Relaxed crystal structures

YAgS2 (P-3m1), relaxed in r2SCAN+rVV10:
{"group": "P-3m1", "cell": {"a": 3.894, "c": 6.465}, "sites": [["Ag", "1a", 0, 0, 0], ["Y", "1b", 0, 0, 0.5], ["S", "2d", "1/3", "2/3", 0.2583]]}

AgInSe2 (R3m), relaxed in r2SCAN+rVV10:
{"group": "R3m", "cell": {"a": 4.002, "c": 21.31}, "sites": [["In", "3a", 0, 0, 0], ["Ag", "3a", 0, 0, 0.1486], ["Se", "3a", 0, 0, 0.2674], ["Se", "3a", 0, 0, 0.744]]}

NaAgI2 (P4/mmm), relaxed in r2SCAN+rVV10:
{"group": "P4/mmm", "cell": {"a": 4.384, "c": 6.202}, "sites": [["Ag", "1a", 0, 0, 0], ["Na", "1d", 0.5, 0.5, 0.5], ["I", "1c", 0.5, 0.5, 0], ["I", "1b", 0, 0, 0.5]]}

AgScS2 (P3m1), relaxed in r2SCAN+rVV10:
{"group": "P3m1", "cell": {"a": 3.761, "c": 6.726}, "sites": [["Sc", "1a", 0, 0, 0], ["Ag", "1c", "2/3", "1/3", 0.443], ["S", "1c", "2/3", "1/3", 0.802], ["S", "1b", "1/3", "2/3", 0.2193]]}
